Relaxed surfaces of Ti3Cu2O (P4132)

Miller indices refer to the conventional cell with roughly a = 6.7 Å. A slab's termination, or an adsorbate's site, needn't be the most stable one. Unless it was free, the lattice is the bulk crystal's, which may come from another functional.

A (110) slab (16 Cu, 8 O and 24 Ti atoms), relaxed in RPBE with the first 26 atoms held:
48
Lattice="6.8 0 0 0 9.6169 0 0 0 24.3166" pbc="T T F"
Cu 0.273 4.22 6.275
Cu 4.827 7.801 6.275
Cu 6.351 0.032 6.909
Cu 5.549 2.372 6.909
Ti 4.641 5.293 7.05
Ti 0.459 6.728 7.05
Ti 3.626 0.209 7.727
Ti 1.474 2.195 7.727
Cu 2.16 4.816 7.854
Cu 2.94 7.205 7.854
Cu 3.846 3.07 8.504
O 5.95 6.011 8.506
Cu 1.254 8.951 8.504
Ti 6.489 3.987 8.925
Ti 5.411 8.034 8.925
Ti 5.95 1.202 9.296
O 4.25 0 9.707
O 0.85 2.404 9.707
Ti 4.25 5.6 9.707
Ti 0.85 6.421 9.707
Ti 2.55 1.202 10.117
Ti 1.99 4.002 10.513
Ti 3.11 8.019 10.513
Cu 4.624 3.078 10.908
O 2.55 6.011 10.908
Cu 0.476 8.943 10.908
Cu 6.345 4.816 11.626
Cu 5.555 7.206 11.626
Ti 4.81 0.403 11.699
Ti 0.29 2.002 11.699
Ti 3.703 5.19 12.504
Ti 1.397 6.831 12.504
Cu 2.879 2.414 12.595
Cu 2.221 9.607 12.595
O 5.95 1.202 13.315
Cu 1.166 4.11 13.462
Cu 3.934 7.911 13.462
Ti 5.39 3.188 13.636
Ti 6.51 8.833 13.636
Ti 5.95 6.011 14.103
Ti 4.28 0.862 14.558
Ti 0.82 1.542 14.558
O 4.353 4.804 14.602
O 0.747 7.218 14.602
Ti 2.55 6.011 14.776
Ti 3.161 3.206 15.043
Ti 1.939 8.816 15.043
O 2.55 1.202 15.567

A (110) slab (16 Cu, 8 O and 24 Ti atoms), relaxed in RPBE with the first 25 atoms held:
48
Lattice="6.8 0 0 0 9.6169 0 0 0 24.3166" pbc="T T F"
O 2.55 1.202 6.229
Ti 3.164 3.213 6.754
Ti 1.936 8.808 6.754
Ti 2.55 6.011 7.035
Ti 4.277 0.863 7.241
Ti 0.823 1.541 7.241
O 4.353 4.81 7.218
O 0.747 7.212 7.218
Ti 5.95 6.011 7.731
Ti 5.389 3.191 8.179
Ti 6.511 8.831 8.179
Cu 1.165 4.105 8.366
Cu 3.935 7.916 8.366
O 5.95 1.202 8.484
Cu 2.176 0 9.178
Cu 2.924 2.404 9.178
Ti 3.69 5.205 9.31
Ti 1.41 6.816 9.31
Ti 4.81 0.396 10.102
Ti 0.29 2.008 10.102
Cu 6.324 4.809 10.234
Cu 5.576 7.213 10.234
Cu 4.624 3.078 10.908
O 2.55 6.011 10.908
Cu 0.476 8.943 10.908
Ti 2.003 4.002 11.343
Ti 3.097 8.019 11.343
Ti 2.55 1.202 11.713
O 4.25 0.024 12.096
O 0.85 2.38 12.096
Ti 4.309 5.6 12.063
Ti 0.791 6.422 12.063
Ti 5.95 1.202 12.551
Ti 6.496 3.973 12.893
Ti 5.404 8.049 12.893
Cu 3.85 3.078 13.314
O 5.95 6.011 13.312
Cu 1.25 8.943 13.314
Cu 2.157 4.825 13.953
Cu 2.943 7.196 13.953
Ti 3.621 0.205 14.086
Ti 1.479 2.199 14.086
Ti 4.637 5.292 14.742
Ti 0.463 6.729 14.742
Cu 6.355 0.032 14.917
Cu 5.545 2.373 14.917
Cu 0.266 4.229 15.538
Cu 4.834 7.793 15.538

A (110) slab with H added as an adsorbate (16 Cu, 1 H, 8 O and 24 Ti atoms), relaxed in RPBE with the first 26 atoms held:
49
Lattice="6.8 0 0 0 9.6169 0 0 0 24.3166" pbc="T T F"
Cu 0.273 4.22 6.275
Cu 4.827 7.801 6.275
Cu 6.351 0.032 6.909
Cu 5.549 2.372 6.909
Ti 4.641 5.293 7.05
Ti 0.459 6.728 7.05
Ti 3.626 0.209 7.727
Ti 1.474 2.195 7.727
Cu 2.16 4.816 7.854
Cu 2.94 7.205 7.854
Cu 3.846 3.07 8.504
O 5.95 6.011 8.506
Cu 1.254 8.951 8.504
Ti 6.489 3.987 8.925
Ti 5.411 8.034 8.925
Ti 5.95 1.202 9.296
O 4.25 0 9.707
O 0.85 2.404 9.707
Ti 4.25 5.6 9.707
Ti 0.85 6.421 9.707
Ti 2.55 1.202 10.117
Ti 1.99 4.002 10.513
Ti 3.11 8.019 10.513
Cu 4.624 3.078 10.908
O 2.55 6.011 10.908
Cu 0.476 8.943 10.908
Cu 6.348 4.815 11.625
Cu 5.554 7.206 11.63
Ti 4.834 0.387 11.691
Ti 0.293 2.008 11.69
Ti 3.694 5.197 12.501
Ti 1.39 6.842 12.5
Cu 2.878 2.416 12.595
Cu 2.229 9.603 12.599
O 5.962 1.178 13.316
Cu 1.17 4.113 13.477
Cu 3.931 7.905 13.47
Ti 5.383 3.167 13.61
Ti 6.489 8.801 13.69
Ti 5.966 5.981 14.093
Ti 4.212 0.863 14.491
Ti 0.863 1.551 14.497
O 4.357 4.796 14.589
O 0.77 7.188 14.606
Ti 2.554 6.037 14.785
Ti 3.159 3.237 15.078
Ti 1.943 8.847 15.078
H 0.121 0.007 15.424
O 2.578 1.255 15.584

A (110) slab with H added as an adsorbate (16 Cu, 1 H, 8 O and 24 Ti atoms), relaxed in RPBE with the first 25 atoms held:
49
Lattice="6.8 0 0 0 9.6169 0 0 0 24.3166" pbc="T T F"
O 2.55 1.202 6.229
Ti 3.164 3.213 6.754
Ti 1.936 8.808 6.754
Ti 2.55 6.011 7.035
Ti 4.277 0.863 7.241
Ti 0.823 1.541 7.241
O 4.353 4.81 7.218
O 0.747 7.212 7.218
Ti 5.95 6.011 7.731
Ti 5.389 3.191 8.179
Ti 6.511 8.831 8.179
Cu 1.165 4.105 8.366
Cu 3.935 7.916 8.366
O 5.95 1.202 8.484
Cu 2.176 0 9.178
Cu 2.924 2.404 9.178
Ti 3.69 5.205 9.31
Ti 1.41 6.816 9.31
Ti 4.81 0.396 10.102
Ti 0.29 2.008 10.102
Cu 6.324 4.809 10.234
Cu 5.576 7.213 10.234
Cu 4.624 3.078 10.908
O 2.55 6.011 10.908
Cu 0.476 8.943 10.908
Ti 3.093 8.019 11.349
Ti 2.009 4.006 11.353
Ti 2.553 1.205 11.717
O 4.253 0.022 12.094
O 0.851 2.38 12.093
Ti 4.31 5.603 12.071
Ti 0.791 6.422 12.072
Ti 5.954 1.196 12.545
Ti 6.481 3.967 12.87
Ti 5.411 8.047 12.891
Cu 3.842 3.076 13.321
O 5.953 6.005 13.321
Cu 1.256 8.95 13.315
Cu 2.151 4.823 13.96
Cu 2.942 7.194 13.95
Ti 3.627 0.194 14.089
Ti 1.452 2.235 14.098
Ti 4.641 5.3 14.76
Ti 0.467 6.731 14.762
Cu 6.356 0.032 14.909
Cu 5.557 2.363 14.898
Cu 0.258 4.226 15.544
Cu 4.812 7.828 15.535
H 6.105 5.744 16.012

A (110) slab with H added as an adsorbate (16 Cu, 1 H, 8 O and 24 Ti atoms), relaxed in RPBE with the first 26 atoms held:
49
Lattice="6.8 0 0 0 9.6169 0 0 0 24.3166" pbc="T T F"
Cu 0.273 4.22 6.275
Cu 4.827 7.801 6.275
Cu 6.351 0.032 6.909
Cu 5.549 2.372 6.909
Ti 4.641 5.293 7.05
Ti 0.459 6.728 7.05
Ti 3.626 0.209 7.727
Ti 1.474 2.195 7.727
Cu 2.16 4.816 7.854
Cu 2.94 7.205 7.854
Cu 3.846 3.07 8.504
O 5.95 6.011 8.506
Cu 1.254 8.951 8.504
Ti 6.489 3.987 8.925
Ti 5.411 8.034 8.925
Ti 5.95 1.202 9.296
O 4.25 0 9.707
O 0.85 2.404 9.707
Ti 4.25 5.6 9.707
Ti 0.85 6.421 9.707
Ti 2.55 1.202 10.117
Ti 1.99 4.002 10.513
Ti 3.11 8.019 10.513
Cu 4.624 3.078 10.908
O 2.55 6.011 10.908
Cu 0.476 8.943 10.908
Cu 6.342 4.813 11.625
Cu 5.558 7.208 11.625
Ti 4.805 0.406 11.7
Ti 0.295 1.998 11.7
Ti 3.719 5.198 12.495
Ti 1.381 6.823 12.495
Cu 2.885 2.415 12.611
Cu 2.215 9.606 12.611
O 5.95 1.202 13.325
Cu 1.183 4.127 13.453
Cu 3.917 7.894 13.453
Ti 5.391 3.177 13.618
Ti 6.509 8.844 13.618
Ti 5.95 6.011 14.106
Ti 4.217 0.875 14.529
Ti 0.883 1.529 14.529
O 4.371 4.8 14.574
O 0.729 7.221 14.574
Ti 2.55 6.011 14.888
Ti 3.145 3.29 15.086
Ti 1.955 8.732 15.086
O 2.55 1.202 15.591
H 2.55 6.011 16.704

A (110) slab with Cl added as an adsorbate (1 Cl, 16 Cu, 8 O and 24 Ti atoms), relaxed in RPBE with the first 26 atoms held:
49
Lattice="6.8 0 0 0 9.6169 0 0 0 24.3166" pbc="T T F"
Cu 0.273 4.22 6.275
Cu 4.827 7.801 6.275
Cu 6.351 0.032 6.909
Cu 5.549 2.372 6.909
Ti 4.641 5.293 7.05
Ti 0.459 6.728 7.05
Ti 3.626 0.209 7.727
Ti 1.474 2.195 7.727
Cu 2.16 4.816 7.854
Cu 2.94 7.205 7.854
Cu 3.846 3.07 8.504
O 5.95 6.011 8.506
Cu 1.254 8.951 8.504
Ti 6.489 3.987 8.925
Ti 5.411 8.034 8.925
Ti 5.95 1.202 9.296
O 4.25 0 9.707
O 0.85 2.404 9.707
Ti 4.25 5.6 9.707
Ti 0.85 6.421 9.707
Ti 2.55 1.202 10.117
Ti 1.99 4.002 10.513
Ti 3.11 8.019 10.513
Cu 4.624 3.078 10.908
O 2.55 6.011 10.908
Cu 0.476 8.943 10.908
Cu 6.336 4.814 11.629
Cu 5.554 7.208 11.622
Ti 4.797 0.41 11.697
Ti 0.292 2.005 11.713
Ti 3.71 5.194 12.508
Ti 1.394 6.799 12.507
Cu 2.209 0.002 12.612
Cu 2.879 2.427 12.591
O 5.928 1.223 13.316
Cu 3.919 7.913 13.441
Cu 1.169 4.139 13.466
Ti 5.395 3.204 13.65
Ti 6.537 8.865 13.579
Ti 5.926 6.034 14.105
Ti 4.23 0.865 14.523
O 0.723 7.248 14.518
Ti 0.822 1.531 14.573
O 4.352 4.822 14.619
Ti 2.571 6.044 14.907
Ti 3.128 3.25 15.014
Ti 1.971 8.715 15.148
O 2.537 1.212 15.554
Cl 2.461 7.234 17.099

A (110) slab with Cl added as an adsorbate (1 Cl, 16 Cu, 8 O and 24 Ti atoms), relaxed in RPBE with the first 26 atoms held:
49
Lattice="6.8 0 0 0 9.6169 0 0 0 24.3166" pbc="T T F"
Cu 0.273 4.22 6.275
Cu 4.827 7.801 6.275
Cu 6.351 0.032 6.909
Cu 5.549 2.372 6.909
Ti 4.641 5.293 7.05
Ti 0.459 6.728 7.05
Ti 3.626 0.209 7.727
Ti 1.474 2.195 7.727
Cu 2.16 4.816 7.854
Cu 2.94 7.205 7.854
Cu 3.846 3.07 8.504
O 5.95 6.011 8.506
Cu 1.254 8.951 8.504
Ti 6.489 3.987 8.925
Ti 5.411 8.034 8.925
Ti 5.95 1.202 9.296
O 4.25 0 9.707
O 0.85 2.404 9.707
Ti 4.25 5.6 9.707
Ti 0.85 6.421 9.707
Ti 2.55 1.202 10.117
Ti 1.99 4.002 10.513
Ti 3.11 8.019 10.513
Cu 4.624 3.078 10.908
O 2.55 6.011 10.908
Cu 0.476 8.943 10.908
Cu 6.345 4.813 11.62
Cu 5.554 7.206 11.628
Ti 4.816 0.404 11.712
Ti 0.297 2.003 11.695
Ti 3.694 5.203 12.501
Ti 1.393 6.826 12.494
Cu 2.887 2.415 12.592
Cu 2.22 9.608 12.608
O 5.976 1.161 13.345
Cu 1.163 4.1 13.47
Cu 3.915 7.908 13.454
Ti 5.362 3.153 13.583
Ti 6.489 8.786 13.649
Ti 5.97 5.957 14.084
Ti 0.877 1.561 14.499
Ti 4.246 0.82 14.573
O 4.353 4.801 14.584
O 0.758 7.168 14.58
Ti 2.555 6.062 14.779
Ti 3.148 3.249 15.049
Ti 1.891 8.858 15.082
O 2.593 1.278 15.583
Cl 6.394 0.048 16.183

A (110) slab with Cl added as an adsorbate (1 Cl, 16 Cu, 8 O and 24 Ti atoms), relaxed in RPBE with the first 26 atoms held:
49
Lattice="6.8 0 0 0 9.6169 0 0 0 24.3166" pbc="T T F"
Cu 0.273 4.22 6.275
Cu 4.827 7.801 6.275
Cu 6.351 0.032 6.909
Cu 5.549 2.372 6.909
Ti 4.641 5.293 7.05
Ti 0.459 6.728 7.05
Ti 3.626 0.209 7.727
Ti 1.474 2.195 7.727
Cu 2.16 4.816 7.854
Cu 2.94 7.205 7.854
Cu 3.846 3.07 8.504
O 5.95 6.011 8.506
Cu 1.254 8.951 8.504
Ti 6.489 3.987 8.925
Ti 5.411 8.034 8.925
Ti 5.95 1.202 9.296
O 4.25 0 9.707
O 0.85 2.404 9.707
Ti 4.25 5.6 9.707
Ti 0.85 6.421 9.707
Ti 2.55 1.202 10.117
Ti 1.99 4.002 10.513
Ti 3.11 8.019 10.513
Cu 4.624 3.078 10.908
O 2.55 6.011 10.908
Cu 0.476 8.943 10.908
Cu 6.342 4.815 11.626
Cu 5.558 7.206 11.626
Ti 4.802 0.405 11.702
Ti 0.298 2 11.702
Ti 3.715 5.206 12.506
Ti 1.385 6.815 12.506
Cu 2.884 2.416 12.605
Cu 2.216 9.606 12.605
O 5.95 1.202 13.318
Cu 1.183 4.132 13.453
Cu 3.917 7.889 13.453
Ti 5.39 3.179 13.611
Ti 6.51 8.842 13.611
Ti 5.95 6.011 14.115
Ti 4.243 0.873 14.545
Ti 0.857 1.532 14.545
O 4.368 4.797 14.577
O 0.732 7.224 14.577
Ti 2.55 6.011 14.934
Ti 3.144 3.268 15.059
Ti 1.956 8.753 15.059
O 2.55 1.202 15.574
Cl 2.55 6.011 17.263

A (110) slab with H2O added as an adsorbate (16 Cu, 2 H, 9 O and 24 Ti atoms, net moment 4.7 μB), relaxed in r2SCAN with the first 25 atoms held:
51
Lattice="6.6971 0 0 0 9.4827 0 0 0 24.196" pbc="T T F"
O 5.861 5.926 6.182
Ti 6.388 3.93 6.667
Ti 5.333 7.922 6.667
Ti 5.861 1.185 6.963
O 0.908 2.385 7.254
Ti 4.215 5.56 7.293
Ti 0.809 6.291 7.294
O 4.115 9.466 7.252
Ti 2.511 1.184 7.709
Ti 1.935 3.954 8.19
Ti 3.088 7.897 8.191
Cu 4.49 3.061 8.354
Cu 0.533 8.792 8.353
O 2.51 5.926 8.463
Cu 6.223 4.744 9.146
Cu 5.499 7.109 9.147
Ti 4.73 0.373 9.276
Ti 0.288 1.997 9.281
Ti 3.637 5.114 10.043
Ti 1.382 6.738 10.048
Cu 2.151 0.002 10.176
Cu 2.875 2.366 10.177
O 5.858 1.183 10.845
Cu 1.197 4.069 10.848
Cu 3.826 7.784 10.851
Ti 5.313 3.171 11.241
Ti 6.405 8.68 11.241
Ti 5.858 5.926 11.643
Ti 4.151 0.77 12.003
Ti 0.87 1.598 12.003
O 4.181 4.75 12.033
O 0.839 7.101 12.035
Ti 2.511 5.925 12.469
Ti 3.029 3.183 12.797
Ti 1.992 8.668 12.797
O 2.51 1.184 13.203
Cu 0.454 4.068 13.203
Cu 4.567 7.783 13.205
Cu 6.246 0.006 13.834
Cu 5.472 2.363 13.833
Ti 4.81 4.958 14.014
Ti 0.211 6.892 14.014
Ti 3.808 0.45 14.644
Ti 1.212 1.92 14.643
Cu 2.157 4.758 14.762
Cu 2.863 7.092 14.763
Cu 3.632 2.955 15.373
Cu 1.389 8.896 15.374
O 5.851 5.932 15.785
H 6.41 5.375 16.349
H 5.282 6.511 16.317

A (110) slab with H2O added as an adsorbate (16 Cu, 2 H, 9 O and 24 Ti atoms, net moment 2.4 μB), relaxed in r2SCAN with the first 25 atoms held:
51
Lattice="6.6971 0 0 0 9.4827 0 0 0 24.196" pbc="T T F"
O 5.861 5.926 6.182
Ti 6.388 3.93 6.667
Ti 5.333 7.922 6.667
Ti 5.861 1.185 6.963
O 0.908 2.385 7.254
Ti 4.215 5.56 7.293
Ti 0.809 6.291 7.294
O 4.115 9.466 7.252
Ti 2.511 1.184 7.709
Ti 1.935 3.954 8.19
Ti 3.088 7.897 8.191
Cu 4.49 3.061 8.354
Cu 0.533 8.792 8.353
O 2.51 5.926 8.463
Cu 6.223 4.744 9.146
Cu 5.499 7.109 9.147
Ti 4.73 0.373 9.276
Ti 0.288 1.997 9.281
Ti 3.637 5.114 10.043
Ti 1.382 6.738 10.048
Cu 2.151 0.002 10.176
Cu 2.875 2.366 10.177
O 5.858 1.183 10.845
Cu 1.197 4.069 10.848
Cu 3.826 7.784 10.851
Ti 5.304 3.168 11.227
Ti 6.419 8.674 11.224
Ti 5.87 5.917 11.649
Ti 4.169 0.769 12.038
Ti 0.855 1.609 12.033
O 4.18 4.741 12.013
O 0.851 7.103 12.036
Ti 2.526 5.931 12.469
Ti 3.002 3.176 12.789
Ti 2.01 8.67 12.818
O 2.499 1.193 13.222
Cu 0.455 4.07 13.216
Cu 4.581 7.781 13.196
Cu 5.493 2.352 13.81
Cu 6.266 9.481 13.826
Ti 4.789 4.941 14.007
Ti 0.196 6.885 14.015
Ti 3.825 0.473 14.669
Ti 1.213 1.839 14.768
Cu 2.143 4.779 14.763
Cu 2.929 7.065 14.777
Cu 3.654 2.979 15.343
Cu 1.41 8.828 15.355
H 6.141 2.606 16.391
O 0.388 2.479 16.64
H 0.724 3.363 16.859

A (110) slab with H2O added as an adsorbate (16 Cu, 2 H, 9 O and 24 Ti atoms, net moment 4.2 μB), relaxed in r2SCAN with the first 26 atoms held:
51
Lattice="6.6971 0 0 0 9.4827 0 0 0 24.196" pbc="T T F"
Cu 3.623 2.975 6.342
Cu 1.394 8.875 6.341
Cu 2.122 4.772 6.932
Cu 2.897 7.077 6.93
Ti 3.81 0.457 7.036
Ti 1.207 1.909 7.046
Ti 4.804 4.959 7.687
Ti 0.216 6.889 7.684
Cu 6.25 0.006 7.87
Cu 5.468 2.362 7.868
O 2.511 1.184 8.497
Cu 0.441 4.079 8.488
Cu 4.58 7.769 8.486
Ti 3.022 3.179 8.902
Ti 1.999 8.673 8.899
Ti 2.512 5.925 9.24
Ti 4.188 0.759 9.652
Ti 0.839 1.608 9.671
O 4.185 4.741 9.665
O 0.837 7.109 9.659
Ti 5.861 5.925 10.083
Ti 5.315 3.168 10.471
Ti 6.406 8.679 10.474
Cu 1.197 4.069 10.848
Cu 3.826 7.784 10.845
O 5.858 1.183 10.851
Cu 2.891 2.365 11.545
Cu 2.133 0.002 11.552
Ti 3.632 5.117 11.626
Ti 1.382 6.734 11.634
Ti 4.699 0.398 12.415
Ti 0.321 1.965 12.413
Cu 6.192 4.731 12.517
Cu 5.534 7.119 12.528
O 2.509 5.935 13.224
Cu 4.492 3.058 13.345
Cu 0.535 8.786 13.364
Ti 1.937 3.969 13.496
Ti 3.096 7.897 13.506
Ti 2.522 1.194 14.004
Ti 4.243 5.569 14.349
O 0.917 2.391 14.433
Ti 0.794 6.303 14.397
O 4.121 9.473 14.456
Ti 5.862 1.176 14.71
Ti 6.389 3.908 15.004
Ti 5.295 7.91 15.1
O 5.875 5.857 15.513
H 3.477 7.574 16.634
O 4.316 7.872 17.068
H 4.609 7.099 17.568

A (110) slab with NH3 added as an adsorbate (16 Cu, 3 H, 1 N, 8 O and 24 Ti atoms, net moment 2.5 μB), relaxed in r2SCAN with the first 25 atoms held:
52
Lattice="6.6971 0 0 0 9.4827 0 0 0 24.196" pbc="T T F"
O 5.861 5.926 6.182
Ti 6.388 3.93 6.667
Ti 5.333 7.922 6.667
Ti 5.861 1.185 6.963
O 0.908 2.385 7.254
Ti 4.215 5.56 7.293
Ti 0.809 6.291 7.294
O 4.115 9.466 7.252
Ti 2.511 1.184 7.709
Ti 1.935 3.954 8.19
Ti 3.088 7.897 8.191
Cu 4.49 3.061 8.354
Cu 0.533 8.792 8.353
O 2.51 5.926 8.463
Cu 6.223 4.744 9.146
Cu 5.499 7.109 9.147
Ti 4.73 0.373 9.276
Ti 0.288 1.997 9.281
Ti 3.637 5.114 10.043
Ti 1.382 6.738 10.048
Cu 2.151 0.002 10.176
Cu 2.875 2.366 10.177
O 5.858 1.183 10.845
Cu 1.197 4.069 10.848
Cu 3.826 7.784 10.851
Ti 5.306 3.168 11.229
Ti 6.415 8.674 11.23
Ti 5.872 5.916 11.646
Ti 4.164 0.772 12.036
Ti 0.859 1.61 12.022
O 4.182 4.741 12.015
O 0.85 7.102 12.035
Ti 2.527 5.931 12.471
Ti 3.004 3.177 12.787
Ti 2.013 8.671 12.807
O 2.491 1.195 13.227
Cu 0.458 4.069 13.226
Cu 4.584 7.779 13.194
Cu 5.501 2.349 13.811
Cu 6.268 9.481 13.834
Ti 4.798 4.94 14.005
Ti 0.2 6.889 14.015
Ti 3.82 0.457 14.66
Ti 1.205 1.852 14.779
Cu 2.155 4.782 14.763
Cu 2.93 7.071 14.778
Cu 3.654 2.964 15.333
Cu 1.413 8.835 15.358
N 0.517 2.442 16.793
H 6.233 2.187 16.878
H 0.583 3.451 16.895
H 1.049 2.005 17.539

A (110) slab with NH3 added as an adsorbate (16 Cu, 3 H, 1 N, 8 O and 24 Ti atoms, net moment 4.4 μB), relaxed in r2SCAN with the first 26 atoms held:
52
Lattice="6.6971 0 0 0 9.4827 0 0 0 24.196" pbc="T T F"
Cu 3.623 2.975 6.342
Cu 1.394 8.875 6.341
Cu 2.122 4.772 6.932
Cu 2.897 7.077 6.93
Ti 3.81 0.457 7.036
Ti 1.207 1.909 7.046
Ti 4.804 4.959 7.687
Ti 0.216 6.889 7.684
Cu 6.25 0.006 7.87
Cu 5.468 2.362 7.868
O 2.511 1.184 8.497
Cu 0.441 4.079 8.488
Cu 4.58 7.769 8.486
Ti 3.022 3.179 8.902
Ti 1.999 8.673 8.899
Ti 2.512 5.925 9.24
Ti 4.188 0.759 9.652
Ti 0.839 1.608 9.671
O 4.185 4.741 9.665
O 0.837 7.109 9.659
Ti 5.861 5.925 10.083
Ti 5.315 3.168 10.471
Ti 6.406 8.679 10.474
Cu 1.197 4.069 10.848
Cu 3.826 7.784 10.845
O 5.858 1.183 10.851
Cu 2.891 2.366 11.544
Cu 2.132 0.001 11.551
Ti 3.636 5.122 11.63
Ti 1.382 6.728 11.633
Ti 4.695 0.4 12.41
Ti 0.326 1.958 12.409
Cu 6.193 4.728 12.517
Cu 5.532 7.114 12.527
O 2.508 5.936 13.234
Cu 4.493 3.056 13.349
Cu 0.534 8.783 13.366
Ti 1.934 3.974 13.49
Ti 3.096 7.895 13.499
Ti 2.524 1.195 14.003
O 0.921 2.395 14.421
Ti 4.251 5.575 14.355
Ti 0.769 6.296 14.385
O 4.116 9.464 14.446
Ti 5.875 1.166 14.719
Ti 6.384 3.89 15.014
Ti 5.304 7.935 15.122
O 5.877 5.833 15.515
H 3.605 7.945 17.175
N 4.619 7.952 17.261
H 4.888 7.082 17.708
H 4.892 8.724 17.857

A (110) slab (32 Cu, 16 O and 48 Ti atoms, net moment 5.6 μB), relaxed in r2SCAN with the first 53 atoms held:
96
Lattice="6.6971 0 0 0 9.4827 0 0 0 33.6869" pbc="T T F"
O 5.858 1.183 12.095
Cu 1.197 4.069 12.098
Cu 3.826 7.784 12.101
Ti 5.315 3.168 12.475
Ti 6.406 8.679 12.472
Ti 5.861 5.925 12.863
Ti 4.188 0.759 13.294
Ti 0.839 1.608 13.275
O 4.185 4.741 13.281
O 0.837 7.109 13.288
Ti 2.512 5.925 13.706
Ti 3.058 3.171 14.097
Ti 1.967 8.681 14.094
O 2.509 1.184 14.473
Cu 0.477 4.066 14.468
Cu 4.546 7.781 14.47
Cu 6.223 0 15.142
Cu 5.499 2.365 15.142
Ti 4.73 5.112 15.271
Ti 0.288 6.736 15.276
Ti 3.637 0.37 16.038
Ti 1.382 1.994 16.043
Cu 2.151 4.74 16.172
Cu 2.875 7.105 16.173
Cu 3.826 3.04 16.846
O 5.858 5.922 16.841
Cu 1.197 8.807 16.844
Ti 6.406 3.935 17.218
Ti 5.315 7.907 17.22
Ti 5.861 1.181 17.608
O 0.837 2.365 18.033
Ti 4.188 5.497 18.039
Ti 0.839 6.347 18.02
O 4.185 9.479 18.027
Ti 2.512 1.181 18.451
Ti 1.967 3.937 18.839
Ti 3.058 7.91 18.842
Cu 4.546 3.037 19.216
O 2.509 5.923 19.219
Cu 0.477 8.804 19.214
Cu 6.223 4.739 19.887
Cu 5.499 7.104 19.888
Ti 4.73 0.368 20.016
Ti 0.288 1.992 20.021
Ti 3.637 5.109 20.784
Ti 1.382 6.733 20.788
Cu 2.875 2.361 20.918
Cu 2.151 9.479 20.917
O 5.858 1.178 21.586
Cu 1.197 4.064 21.589
Cu 3.826 7.779 21.591
Ti 5.315 3.164 21.966
Ti 6.406 8.674 21.963
O 5.863 5.924 7.431
Ti 6.383 3.933 7.919
Ti 5.34 7.915 7.919
Ti 5.861 1.183 8.209
O 0.908 2.394 8.502
O 4.12 9.457 8.499
Ti 4.228 5.563 8.559
Ti 0.799 6.285 8.56
Ti 2.514 1.183 8.935
Ti 3.092 7.895 9.446
Ti 1.93 3.956 9.451
Cu 4.486 3.057 9.589
Cu 0.536 8.792 9.588
O 2.512 5.925 9.725
Cu 6.186 4.73 10.421
Cu 5.534 7.119 10.421
Ti 4.708 0.394 10.52
Ti 0.312 1.969 10.521
Ti 3.64 5.117 11.308
Ti 1.383 6.738 11.31
Cu 2.133 0.005 11.403
Cu 2.892 2.363 11.405
Ti 5.86 5.921 22.379
Ti 4.152 0.766 22.754
Ti 0.872 1.59 22.753
O 4.184 4.739 22.766
O 0.84 7.1 22.768
Ti 2.513 5.92 23.203
Ti 3.029 3.178 23.546
Ti 1.995 8.662 23.545
Cu 0.443 4.068 23.944
Cu 4.581 7.773 23.945
O 2.512 1.179 23.95
Cu 6.253 0.006 24.565
Cu 5.469 2.352 24.565
Ti 4.8 4.951 24.753
Ti 0.224 6.89 24.753
Ti 3.815 0.457 25.39
Ti 1.21 1.904 25.39
Cu 2.121 4.766 25.511
Cu 2.902 7.075 25.511
Cu 3.625 2.969 26.101
Cu 1.4 8.875 26.1

A (110) slab (32 Cu, 16 O and 48 Ti atoms, net moment 6.1 μB), relaxed in r2SCAN with the first 48 atoms held:
96
Lattice="6.6971 0 0 0 9.4827 0 0 0 33.0134" pbc="T T F"
O 5.858 1.178 12.095
Cu 1.197 4.064 12.098
Cu 3.826 7.779 12.101
Ti 5.315 3.164 12.475
Ti 6.406 8.674 12.472
Ti 5.861 5.92 12.863
Ti 4.188 0.754 13.294
Ti 0.839 1.603 13.275
O 4.185 4.736 13.281
O 0.837 7.104 13.288
Ti 2.512 5.92 13.706
Ti 3.058 3.166 14.097
Ti 1.967 8.676 14.094
O 2.509 1.179 14.473
Cu 0.477 4.061 14.468
Cu 4.546 7.776 14.47
Cu 5.499 2.36 15.142
Cu 6.223 9.478 15.142
Ti 4.73 5.107 15.271
Ti 0.288 6.731 15.276
Ti 3.637 0.365 16.038
Ti 1.382 1.989 16.043
Cu 2.151 4.735 16.172
Cu 2.875 7.1 16.173
Cu 3.826 3.035 16.846
O 5.858 5.917 16.841
Cu 1.197 8.802 16.844
Ti 6.406 3.93 17.218
Ti 5.315 7.902 17.22
Ti 5.861 1.176 17.608
O 0.837 2.36 18.033
Ti 4.188 5.492 18.039
Ti 0.839 6.342 18.02
O 4.185 9.475 18.027
Ti 2.512 1.176 18.451
Ti 1.967 3.932 18.839
Ti 3.058 7.905 18.842
Cu 4.546 3.032 19.216
O 2.509 5.918 19.219
Cu 0.477 8.799 19.214
Cu 6.223 4.734 19.887
Cu 5.499 7.099 19.888
Ti 4.73 0.363 20.016
Ti 0.288 1.987 20.021
Ti 3.637 5.104 20.784
Ti 1.382 6.728 20.788
Cu 2.875 2.357 20.918
Cu 2.151 9.474 20.917
Cu 3.837 3.158 7.484
O 5.863 5.924 7.492
Cu 1.183 8.692 7.48
Ti 6.351 3.937 7.917
Ti 5.375 7.905 7.922
Ti 5.86 1.182 8.117
O 0.836 2.386 8.515
Ti 4.169 5.544 8.483
Ti 0.863 6.296 8.477
O 4.191 9.459 8.506
Ti 2.513 1.179 8.83
Ti 1.921 3.94 9.407
Ti 3.099 7.906 9.4
O 2.513 5.921 9.696
Cu 4.55 3.044 9.755
Cu 0.475 8.797 9.754
Cu 6.208 4.744 10.422
Cu 5.511 7.099 10.421
Ti 4.698 0.414 10.515
Ti 0.325 1.939 10.52
Ti 3.648 5.127 11.29
Ti 1.374 6.719 11.29
Cu 2.158 0.002 11.406
Cu 2.87 2.355 11.407
O 5.859 1.173 21.595
Cu 1.198 4.066 21.582
Cu 3.824 7.762 21.583
Ti 5.316 3.156 21.964
Ti 6.401 8.674 21.963
Ti 5.86 5.916 22.393
Ti 4.133 0.762 22.749
Ti 0.886 1.585 22.75
O 4.187 4.732 22.76
O 0.835 7.097 22.76
Ti 2.51 5.914 23.213
Ti 3.032 3.177 23.53
Ti 1.991 8.655 23.522
O 2.511 1.175 24.001
Cu 0.452 4.052 23.952
Cu 4.571 7.779 23.952
Cu 6.272 0.007 24.523
Cu 5.447 2.345 24.524
Ti 4.796 4.922 24.742
Ti 0.232 6.92 24.743
Ti 3.844 0.488 25.366
Ti 1.179 1.861 25.366
Cu 2.179 4.717 25.483
Cu 2.844 7.121 25.48
